Relaxed structures: Fd-3m C(110) on F-43m TaRuSb(110)

3 cells of C(110) on 1 of TaRuSb(110), with [1-1-2] along [1-10]; the film is strained by −0.4% and −0.4% in the plane and +0.2% along its normal. The learned potential PET-MAD placed the film on the substrate, for up to three pairs of terminations. DFT then relaxed up to 6 Å on each side of the interface, with the rest of the substrate held and the rest of the film rigid, and the same atoms of each slab alone.

The strained slab of Fd-3m C(110) alone (C66H6), relaxed in r2SCAN+rVV10:
72
Lattice="4.342 0 0 0 6.1405 0 0 0 26.88" pbc="T T F"
C 1.115 0.842 6.793
C 2.394 1.473 6.794
C 2.563 2.89 6.794
C 3.842 3.519 6.795
C 4.011 4.935 6.792
C 0.948 5.567 6.792
C 3.23 0.882 7.852
C 0.281 1.433 7.851
C 0.335 2.929 7.853
C 1.728 3.479 7.854
C 1.782 4.975 7.851
C 3.175 5.526 7.852
C 1.033 0.9 9.145
C 2.477 1.415 9.146
C 2.481 2.947 9.145
C 3.924 3.461 9.146
C 3.927 4.993 9.146
C 1.029 5.508 9.145
C 3.202 0.901 10.399
C 0.307 1.413 10.399
C 0.307 2.948 10.399
C 1.755 3.46 10.399
C 1.755 4.995 10.399
C 3.202 5.507 10.399
C 1.031 0.901 11.659
C 2.478 1.413 11.659
C 2.478 2.948 11.659
C 3.926 3.46 11.659
C 3.926 4.995 11.659
C 1.031 5.507 11.659
C 3.202 0.901 12.919
C 0.307 1.413 12.919
C 0.307 2.948 12.919
C 1.755 3.46 12.919
C 1.755 4.995 12.919
C 3.202 5.507 12.919
C 1.031 0.901 14.18
C 2.478 1.413 14.18
C 2.478 2.948 14.18
C 3.926 3.46 14.18
C 3.926 4.995 14.18
C 1.031 5.507 14.18
C 3.202 0.901 15.44
C 0.307 1.413 15.44
C 0.307 2.948 15.44
C 1.755 3.46 15.44
C 1.755 4.995 15.44
C 3.202 5.507 15.44
C 1.031 0.902 16.694
C 2.479 1.413 16.695
C 2.478 2.949 16.694
C 3.926 3.46 16.695
C 3.926 4.995 16.694
C 1.031 5.507 16.695
C 3.204 0.9 17.951
C 0.305 1.415 17.951
C 0.31 2.947 17.951
C 1.753 3.462 17.951
C 1.757 4.994 17.951
C 3.2 5.509 17.951
C 1.046 0.892 19.18
C 2.465 1.424 19.181
C 2.493 2.939 19.18
C 3.912 3.47 19.181
C 3.94 4.986 19.18
C 1.017 5.517 19.181
H 2.956 1.076 20.092
H 0.554 1.241 20.09
H 0.061 3.123 20.092
H 2.002 3.288 20.09
H 1.509 5.17 20.092
H 3.449 5.335 20.09
